Relaxed structures from a DFT study of atomic Cl adsorbed on Al/Ni-terminated NiAl(110) precovered with 6.4 CH per nm²

They can include metastable forms and reference structures, such as a clean host or a free molecule. Learned potentials proposed many of the starting structures, and made any amorphous part.

A slab (Al32C6ClH6Ni32), relaxed in rev-vdW-DF2 with the first 32 atoms held:
77
Lattice="9.9787 0 0 -3.3262 9.408 0 0 0 22.5" pbc="T T F"
Ni 0 0 6
Al 2.495 0 6
Ni 4.989 0 6
Al 7.484 0 6
Al -0.832 2.352 6
Ni 1.663 2.352 6
Al 4.158 2.352 6
Ni 6.652 2.352 6
Ni -1.663 4.704 6
Al 0.832 4.704 6
Ni 3.326 4.704 6
Al 5.821 4.704 6
Al -2.495 7.056 6
Ni 0 7.056 6
Al 2.495 7.056 6
Ni 4.989 7.056 6
Al 0.832 1.176 8.037
Ni 3.326 1.176 8.037
Al 5.821 1.176 8.037
Ni 8.316 1.176 8.037
Ni 0 3.528 8.037
Al 2.495 3.528 8.037
Ni 4.989 3.528 8.037
Al 7.484 3.528 8.037
Al -0.832 5.88 8.037
Ni 1.663 5.88 8.037
Al 4.158 5.88 8.037
Ni 6.653 5.88 8.037
Ni -1.663 8.232 8.037
Al 0.832 8.232 8.037
Ni 3.326 8.232 8.037
Al 5.821 8.232 8.037
Al -0.828 2.35 10
Al 4.155 2.354 9.99
Al 5.839 4.697 10.049
Al 2.505 7.047 10.006
Al -2.496 7.063 10.029
Ni 1.642 2.324 10.086
Ni 6.66 2.314 10.064
Ni -1.647 4.714 10.09
Al 0.851 4.706 10.069
Ni 3.348 4.728 10.112
Ni 0.004 7.074 10.088
Al -0.832 9.404 10.054
Ni 1.672 9.396 10.063
Al 4.152 9.393 10.073
Ni 6.649 9.407 10.114
Ni 4.999 7.063 10.153
Ni 3.448 1.375 12.043
Ni 8.329 1.448 12.064
Ni -0.232 3.367 12.087
Ni 4.826 3.353 12.054
Ni 6.895 6.016 12.135
Ni 1.807 6.062 12.092
Ni -1.668 7.956 12.125
Ni 3.192 8.05 12.081
Al 0.76 8.309 12.132
Al 5.857 1.134 12.184
Al 2.383 3.565 12.168
Al 7.352 3.61 12.161
Al -0.656 5.765 12.188
Al 4.37 5.763 12.227
Al 5.644 8.42 12.247
Al 1.045 1.007 12.267
C 0.861 4.643 13.046
C 7.359 0.103 13.051
C 5.875 4.636 13.08
C -0.682 9.348 13.087
C -0.329 1.933 13.316
C 6.959 7.468 13.348
H 7.43 0.008 14.147
H 0.924 4.654 14.147
Cl 3.212 6.569 14.078
H 2.612 0.013 14.186
H 5.792 4.64 14.179
H -0.503 2.032 14.396
H 7.107 7.37 14.432

A slab (Al32C6ClH6Ni32), relaxed in rev-vdW-DF2 with the first 32 atoms held:
77
Lattice="9.9787 0 0 -3.3262 9.408 0 0 0 22.5" pbc="T T F"
Ni 0 0 6
Al 2.495 0 6
Ni 4.989 0 6
Al 7.484 0 6
Al -0.832 2.352 6
Ni 1.663 2.352 6
Al 4.158 2.352 6
Ni 6.652 2.352 6
Ni -1.663 4.704 6
Al 0.832 4.704 6
Ni 3.326 4.704 6
Al 5.821 4.704 6
Al -2.495 7.056 6
Ni 0 7.056 6
Al 2.495 7.056 6
Ni 4.989 7.056 6
Al 0.832 1.176 8.037
Ni 3.326 1.176 8.037
Al 5.821 1.176 8.037
Ni 8.316 1.176 8.037
Ni 0 3.528 8.037
Al 2.495 3.528 8.037
Ni 4.989 3.528 8.037
Al 7.484 3.528 8.037
Al -0.832 5.88 8.037
Ni 1.663 5.88 8.037
Al 4.158 5.88 8.037
Ni 6.653 5.88 8.037
Ni -1.663 8.232 8.037
Al 0.832 8.232 8.037
Ni 3.326 8.232 8.037
Al 5.821 8.232 8.037
Al 4.155 2.359 10.018
Al 0.84 4.703 10.044
Al 2.503 7.054 10.005
Al 7.48 7.064 10.019
Al 4.159 9.401 10.026
Ni 0.02 0.02 10.065
Ni 4.998 0.005 10.079
Ni 1.647 2.307 10.1
Ni 6.649 2.334 10.053
Al -0.82 2.376 10.051
Ni 3.337 4.725 10.135
Al 5.821 4.702 10.05
Ni 8.312 4.698 10.092
Ni 0.007 7.05 10.099
Ni 4.985 7.069 10.128
Al -0.823 9.393 10.056
Ni 8.189 1.28 11.974
Ni 3.286 8.21 11.96
Ni 3.336 1.459 12.103
Ni 4.678 3.455 12.119
Al 2.272 3.602 12.149
Ni 6.911 5.99 12.107
Ni 1.791 6.069 12.092
Ni -1.639 7.915 12.105
Al 0.776 8.318 12.125
Al 5.868 1.088 12.2
Al 7.278 3.568 12.175
Al -0.672 5.703 12.175
Al 4.363 5.837 12.228
Al 5.721 8.413 12.179
Al 1.038 0.954 12.28
Ni -0.34 3.194 12.356
C 0.795 4.626 13.088
C 5.839 4.683 13.105
C -0.681 9.318 13.101
C -0.503 1.554 13.328
C 6.971 7.437 13.322
C 4.618 2.047 13.361
Cl 3.252 6.88 14.003
H 0.88 4.712 14.185
H 5.832 4.7 14.205
H -0.706 9.331 14.201
H 9.241 1.486 14.399
H 4.481 2.132 14.447
H 7.097 7.347 14.409

A slab (Al32C6ClH6Ni32), relaxed in rev-vdW-DF2 with the first 32 atoms held:
77
Lattice="9.9787 0 0 -3.3262 9.408 0 0 0 22.5" pbc="T T F"
Ni 0 0 6
Al 2.495 0 6
Ni 4.989 0 6
Al 7.484 0 6
Al -0.832 2.352 6
Ni 1.663 2.352 6
Al 4.158 2.352 6
Ni 6.652 2.352 6
Ni -1.663 4.704 6
Al 0.832 4.704 6
Ni 3.326 4.704 6
Al 5.821 4.704 6
Al -2.495 7.056 6
Ni 0 7.056 6
Al 2.495 7.056 6
Ni 4.989 7.056 6
Al 0.832 1.176 8.037
Ni 3.326 1.176 8.037
Al 5.821 1.176 8.037
Ni 8.316 1.176 8.037
Ni 0 3.528 8.037
Al 2.495 3.528 8.037
Ni 4.989 3.528 8.037
Al 7.484 3.528 8.037
Al -0.832 5.88 8.037
Ni 1.663 5.88 8.037
Al 4.158 5.88 8.037
Ni 6.653 5.88 8.037
Ni -1.663 8.232 8.037
Al 0.832 8.232 8.037
Ni 3.326 8.232 8.037
Al 5.821 8.232 8.037
Al 4.15 2.353 10.022
Al 9.14 2.36 9.997
Al 5.823 4.701 10.047
Al -2.498 7.065 9.997
Al 2.497 7.053 10.008
Al 2.483 0.009 10.056
Ni 4.994 0.006 10.108
Ni 9.968 0.025 10.081
Ni 1.649 2.325 10.09
Ni 6.63 2.307 10.096
Ni -1.648 4.713 10.066
Al 0.833 4.721 10.062
Ni 3.347 4.723 10.122
Ni 0.015 7.078 10.076
Ni 4.967 7.059 10.101
Al 4.148 9.399 10.082
Ni 3.333 1.456 12.121
Ni 8.338 1.464 12.072
Ni -0.285 3.437 12.071
Ni 4.719 3.427 12.12
Al 2.29 3.631 12.146
Al 7.311 3.633 12.145
Ni 1.752 6.108 12.098
Ni 6.782 6.085 12.058
Ni -1.802 8.054 12.056
Ni 3.157 8.077 12.087
Al 0.698 8.339 12.131
Al -0.752 5.841 12.2
Al 4.325 5.796 12.242
Al 5.757 8.303 12.159
Al 0.972 1.046 12.294
Al 5.976 1.053 12.305
C 0.77 4.721 13.047
C 4.272 9.371 13.042
C 5.861 4.699 13.076
C -0.772 9.352 13.09
C -0.372 2.046 13.331
C 4.626 2.019 13.365
H 0.845 4.715 14.147
Cl 3.125 6.592 14.074
H 4.258 9.335 14.144
H 5.886 4.731 14.177
H -0.791 9.323 14.191
H 4.459 2.124 14.446
H -0.538 2.158 14.411

A slab (Al32C6ClH6Ni32), relaxed in rev-vdW-DF2 with the first 32 atoms held:
77
Lattice="9.9787 0 0 -3.3262 9.408 0 0 0 22.5" pbc="T T F"
Ni 0 0 6
Al 2.495 0 6
Ni 4.989 0 6
Al 7.484 0 6
Al -0.832 2.352 6
Ni 1.663 2.352 6
Al 4.158 2.352 6
Ni 6.652 2.352 6
Ni -1.663 4.704 6
Al 0.832 4.704 6
Ni 3.326 4.704 6
Al 5.821 4.704 6
Al -2.495 7.056 6
Ni 0 7.056 6
Al 2.495 7.056 6
Ni 4.989 7.056 6
Al 0.832 1.176 8.037
Ni 3.326 1.176 8.037
Al 5.821 1.176 8.037
Ni 8.316 1.176 8.037
Ni 0 3.528 8.037
Al 2.495 3.528 8.037
Ni 4.989 3.528 8.037
Al 7.484 3.528 8.037
Al -0.832 5.88 8.037
Ni 1.663 5.88 8.037
Al 4.158 5.88 8.037
Ni 6.653 5.88 8.037
Ni -1.663 8.232 8.037
Al 0.832 8.232 8.037
Ni 3.326 8.232 8.037
Al 5.821 8.232 8.037
Al 2.499 0.001 10.012
Al -0.831 2.359 10.027
Al 4.151 2.374 10.046
Al 0.81 4.712 10.012
Al 5.821 4.702 10.014
Al 7.47 7.056 10.045
Al 4.144 9.399 10.034
Ni 6.645 9.383 10.046
Ni 4.992 0.013 10.137
Ni 6.622 2.329 10.073
Ni 1.692 2.378 10.054
Ni -1.664 4.711 10.14
Ni 3.311 4.729 10.096
Al 2.474 7.066 10.063
Ni 4.965 7.063 10.093
Ni 0.005 7.068 10.168
Ni 8.411 1.083 11.986
Ni 0.019 3.534 11.976
Ni 3.136 1.045 12.099
Al 0.778 1.241 12.095
Al 2.527 3.467 12.145
Ni 4.972 3.832 12.095
Ni 1.506 5.697 12.092
Ni 6.406 5.766 12.105
Ni -1.562 8.458 12.114
Al 7.567 3.358 12.185
Al -1.049 5.988 12.215
Al 4.013 6.026 12.164
Al 5.974 8.193 12.197
Al 5.563 1.39 12.262
Al 1.048 8.146 12.255
Ni 3.617 8.551 12.277
C 3.994 2.483 13.119
C 2.579 7.077 13.081
C 7.427 7.094 13.114
C 7.09 0.746 13.31
C 6.317 4.329 13.329
C -0.3 9.07 13.364
Cl 0.017 4.918 14
H 4.076 2.437 14.215
H -2.49 7.041 14.211
H 2.482 7.04 14.179
H 7.303 0.769 14.388
H 6.172 4.424 14.413
H -0.46 9.195 14.444

A slab (Al32C6ClH6Ni32), relaxed in rev-vdW-DF2 with the first 32 atoms held:
77
Lattice="9.9787 0 0 -3.3262 9.408 0 0 0 22.5" pbc="T T F"
Ni 0 0 6
Al 2.495 0 6
Ni 4.989 0 6
Al 7.484 0 6
Al -0.832 2.352 6
Ni 1.663 2.352 6
Al 4.158 2.352 6
Ni 6.652 2.352 6
Ni -1.663 4.704 6
Al 0.832 4.704 6
Ni 3.326 4.704 6
Al 5.821 4.704 6
Al -2.495 7.056 6
Ni 0 7.056 6
Al 2.495 7.056 6
Ni 4.989 7.056 6
Al 0.832 1.176 8.037
Ni 3.326 1.176 8.037
Al 5.821 1.176 8.037
Ni 8.316 1.176 8.037
Ni 0 3.528 8.037
Al 2.495 3.528 8.037
Ni 4.989 3.528 8.037
Al 7.484 3.528 8.037
Al -0.832 5.88 8.037
Ni 1.663 5.88 8.037
Al 4.158 5.88 8.037
Ni 6.653 5.88 8.037
Ni -1.663 8.232 8.037
Al 0.832 8.232 8.037
Ni 3.326 8.232 8.037
Al 5.821 8.232 8.037
Al 4.169 2.356 10.024
Al 0.791 4.721 10.048
Al 7.483 7.049 9.985
Al 2.486 7.075 10.008
Ni -3.287 9.396 10.036
Al 4.171 9.405 10.014
Al 2.519 0.001 10.064
Ni 5.018 0.034 10.085
Al -0.818 2.372 10.082
Ni 1.657 2.357 10.055
Ni 6.658 2.377 10.057
Ni 3.275 4.705 10.08
Al 5.764 4.704 10.054
Ni 8.266 4.683 10.131
Ni -0.023 7.041 10.111
Ni 4.993 7.044 10.07
Ni 8.522 0.934 11.949
Ni 3.352 8.228 11.929
Ni 1.719 6.095 12.038
Ni 6.647 6.116 12.017
Ni -1.884 8.099 12.04
Ni 3.318 1.471 12.089
Ni 4.636 3.468 12.106
Al 0.958 1.031 12.199
Al 2.234 3.614 12.153
Al -0.725 5.746 12.241
Al 4.125 5.914 12.213
Al 0.821 8.361 12.208
Al 7.144 3.741 12.252
Al 6.143 1.17 12.361
Ni -0.331 3.088 12.422
Al 5.743 8.181 12.857
C 0.757 4.626 13.066
C 5.596 4.847 13.097
C -0.764 9.355 13.062
C 8.022 2.267 13.206
C 4.64 2.011 13.314
C -2.103 6.731 13.299
H 0.822 4.718 14.164
H 5.681 4.829 14.195
H -0.772 9.334 14.163
H 8.081 2.051 14.284
H 4.472 2.121 14.396
H -2.228 6.797 14.388
Cl 5.402 8.345 14.995

A slab (Al32C6H6Ni32), relaxed in rev-vdW-DF2 with the first 32 atoms held:
76
Lattice="9.9787 0 0 -3.3262 9.408 0 0 0 22.5" pbc="T T F"
Ni 0 0 6
Al 2.495 0 6
Ni 4.989 0 6
Al 7.484 0 6
Al -0.832 2.352 6
Ni 1.663 2.352 6
Al 4.158 2.352 6
Ni 6.652 2.352 6
Ni -1.663 4.704 6
Al 0.832 4.704 6
Ni 3.326 4.704 6
Al 5.821 4.704 6
Al -2.495 7.056 6
Ni 0 7.056 6
Al 2.495 7.056 6
Ni 4.989 7.056 6
Al 0.832 1.176 8.037
Ni 3.326 1.176 8.037
Al 5.821 1.176 8.037
Ni 8.316 1.176 8.037
Ni 0 3.528 8.037
Al 2.495 3.528 8.037
Ni 4.989 3.528 8.037
Al 7.484 3.528 8.037
Al -0.832 5.88 8.037
Ni 1.663 5.88 8.037
Al 4.158 5.88 8.037
Ni 6.653 5.88 8.037
Ni -1.663 8.232 8.037
Al 0.832 8.232 8.037
Ni 3.326 8.232 8.037
Al 5.821 8.232 8.037
Ni 0.032 0.019 10.049
Al 7.494 0.007 10.021
Al -0.831 2.369 10.046
Al 4.159 2.352 10.018
Ni 4.978 7.013 10.046
Al 2.482 7.065 10.001
Al 7.483 7.053 10.01
Al 2.511 0.002 10.065
Ni 5.004 0.017 10.081
Ni 1.648 2.363 10.087
Ni 6.656 2.383 10.089
Al 0.811 4.711 10.06
Ni 3.307 4.709 10.082
Al 5.793 4.702 10.06
Ni 8.294 4.696 10.142
Ni -0.021 7.034 10.114
Ni 3.299 8.213 11.933
Ni 8.435 1.116 12.005
Ni 3.333 1.464 12.101
Ni 4.691 3.458 12.095
Ni 1.769 6.117 12.067
Ni 6.697 6.101 12.086
Ni -1.848 8.067 12.103
Al 5.729 8.258 12.105
Al 0.948 1.026 12.214
Al 6.003 1.103 12.244
Al 2.309 3.631 12.155
Al 4.173 5.918 12.241
Al 0.778 8.341 12.208
Ni -0.188 3.146 12.292
Al 7.194 3.695 12.266
Al -0.664 5.729 12.26
C 0.851 4.643 13.083
C 5.637 4.821 13.116
C -0.781 9.38 13.094
C 4.661 2.026 13.325
C 8.32 2.489 13.319
C -2.018 6.672 13.349
H 0.866 4.715 14.183
H 5.726 4.754 14.211
H -0.75 9.363 14.194
H 4.511 2.141 14.407
H 8.375 2.28 14.396
H -2.194 6.774 14.429
